Relaxed surfaces of SeTe5 (P2/c)

Miller indices refer to the conventional cell with roughly a = 11.1 Å, b = 4.5 Å, c = 9.1 Å, beta = 80.7°. A slab's termination, or an adsorbate's site, needn't be the most stable one. Unless it was free, the lattice is the bulk crystal's, which may come from another functional.

A (001) slab (4 Se and 20 Te atoms), relaxed in r2SCAN:
24
Lattice="4.4638 0 0 0 11.1261 0 0 0 30.0271" pbc="T T F"
Te 2.642 1.356 7.2
Te 2.626 7.077 7.248
Te 4.414 5.137 8.195
Se 4.205 10.704 8.175
Te 2.646 3.196 9.226
Te 2.698 8.921 9.276
Te 1.759 0.561 11.669
Te 1.865 6.317 11.783
Se 0.233 9.92 12.748
Te 0.094 4.36 12.754
Te 1.866 2.399 13.716
Te 1.762 8.156 13.83
Te 2.701 10.91 16.197
Te 2.598 5.541 16.311
Te 4.37 3.58 17.273
Se 4.231 9.146 17.279
Te 2.599 1.623 18.244
Te 2.705 7.379 18.358
Te 1.817 4.744 20.801
Te 1.765 10.145 20.751
Te 0.05 2.803 21.832
Se 0.259 8.362 21.852
Te 1.838 0.862 22.779
Te 1.822 6.584 22.827

A (102) slab (12 Se and 60 Te atoms), relaxed in r2SCAN:
72
Lattice="8.9276 0 0 0 22.5608 0 0 0 27.6733" pbc="T T F"
Te 5.809 2.662 7.716
Te 7.85 6.251 7.741
Te 7.583 13.942 7.716
Te 5.541 17.532 7.741
Te 1.556 2.941 7.917
Te 2.907 14.222 7.917
Te 5.663 5.16 8.932
Te 7.728 16.44 8.932
Te 1.115 5.348 9.146
Te 3.349 16.628 9.146
Se 8.916 1.518 9.371
Se 4.475 12.798 9.371
Se 4.442 1.485 9.502
Se 0.022 12.765 9.502
Te 7.144 9.236 9.93
Te 6.247 20.517 9.93
Te 2.564 9.271 10.004
Te 1.9 20.551 10.004
Te 1.453 0.432 11.18
Te 6.082 0.408 11.174
Te 3.011 11.712 11.18
Te 7.309 11.689 11.174
Te 4.399 7.789 11.551
Te 0.065 19.069 11.551
Te 8.868 7.854 11.659
Te 4.523 19.134 11.659
Te 7.153 3.883 12.093
Te 6.238 15.163 12.093
Te 2.548 3.952 12.168
Te 1.916 15.233 12.168
Te 7.006 6.388 13.22
Te 6.386 17.669 13.22
Te 2.625 6.458 13.299
Te 1.839 17.738 13.299
Se 4.138 2.731 13.786
Se 0.326 14.011 13.786
Se 8.602 2.73 13.887
Se 4.79 14.011 13.887
Te 6.302 10.284 14.374
Te 7.089 21.564 14.374
Te 1.922 10.353 14.453
Te 2.542 21.634 14.453
Te 7.011 1.509 15.506
Te 6.38 12.789 15.506
Te 2.689 1.578 15.58
Te 1.775 12.859 15.58
Te 0.06 8.888 16.014
Te 4.404 20.168 16.014
Te 4.529 8.952 16.122
Te 8.863 20.233 16.122
Te 5.917 5.029 16.493
Te 1.618 5.053 16.5
Te 2.845 16.333 16.5
Te 7.475 16.31 16.493
Te 1.783 7.505 17.743
Te 6.364 7.471 17.67
Te 2.68 18.785 17.743
Te 7.027 18.751 17.67
Se 8.905 3.976 18.172
Se 4.486 15.257 18.172
Se 4.452 3.943 18.303
Se 0.011 15.224 18.303
Te 5.578 0.114 18.528
Te 7.813 11.394 18.528
Te 1.2 0.301 18.741
Te 3.264 11.582 18.741
Te 6.02 2.52 19.756
Te 7.371 13.8 19.756
Te 1.078 10.49 19.932
Te 3.386 21.771 19.932
Te 1.345 2.8 19.957
Te 3.119 14.08 19.957

A (010) slab (6 Se and 30 Te atoms), relaxed in r2SCAN:
36
Lattice="9.2052 0 0 1.9257 10.9582 0 0 0 27.4035" pbc="T T F"
Se 6.904 0 7.27
Te 7.867 5.479 7.274
Te 8.308 1.523 8.761
Te 7.426 9.435 8.761
Te 6.594 3.699 8.945
Te 9.139 7.259 8.945
Te 2.062 3.703 9.352
Te 4.466 7.255 9.352
Te 3.664 1.502 9.65
Te 2.864 9.457 9.65
Te 3.264 5.479 11.135
Se 2.301 0 11.236
Se 6.904 0 11.729
Te 7.867 5.479 11.734
Te 8.288 1.535 13.254
Te 7.445 9.423 13.254
Te 6.593 3.698 13.464
Te 9.141 7.26 13.464
Te 1.99 3.698 13.94
Te 4.538 7.26 13.94
Te 3.686 1.535 14.15
Te 2.843 9.423 14.15
Se 2.301 0 15.675
Te 3.264 5.479 15.67
Se 6.904 0 16.167
Te 7.867 5.479 16.268
Te 8.267 1.502 17.753
Te 7.467 9.457 17.753
Te 6.664 3.703 18.052
Te 9.069 7.255 18.052
Te 1.992 3.699 18.459
Te 4.537 7.259 18.459
Te 3.705 1.523 18.642
Te 2.823 9.435 18.642
Se 2.301 0 20.133
Te 3.264 5.479 20.129

A (101) slab (8 Se and 40 Te atoms), relaxed in r2SCAN with the first 20 atoms held:
48
Lattice="8.9276 0 0 0 13.1557 0 0 0 29.5951" pbc="T T F"
Te 1.897 5.639 12.751
Te 6.361 5.639 12.751
Te 2.695 11.991 12.797
Te 7.159 11.991 12.797
Te 2.567 1.579 13.011
Te 7.031 1.579 13.011
Te 1.769 8.383 12.964
Te 6.233 8.383 12.964
Te 0.124 4.883 14.798
Te 4.588 4.883 14.798
Se 4.222 11.46 14.798
Se 8.686 11.46 14.798
Te 1.769 1.382 16.631
Te 6.233 1.382 16.631
Te 2.567 8.186 16.584
Te 7.031 8.186 16.584
Te 1.897 4.126 16.845
Te 6.361 4.126 16.845
Te 2.695 10.93 16.798
Te 7.159 10.93 16.798
Se 0.583 6.225 7.746
Te 8.088 12.792 7.774
Te 2.673 2.921 8.798
Te 2.775 5.694 8.878
Te 6.103 9.372 8.93
Te 7.11 3.292 8.983
Te 1.714 9.737 9.04
Te 5.889 12.144 9.223
Te 7.585 5.967 9.419
Te 1.335 12.423 9.429
Te 4.334 2.363 10.958
Te 8.833 2.386 11.005
Se 4.67 8.837 10.963
Se 0.228 8.942 10.972
Se 4.692 0.823 18.623
Se 0.206 0.928 18.632
Te 4.369 7.379 18.59
Te 8.798 7.402 18.637
Te 3.121 3.798 20.176
Te 5.799 10.497 20.166
Te 1.425 10.777 20.372
Te 6.178 0.028 20.555
Te 2.646 6.474 20.612
Te 1.64 0.393 20.665
Te 7.239 4.071 20.717
Te 7.137 6.844 20.797
Se 5.047 3.54 21.849
Te 3.625 10.129 21.821
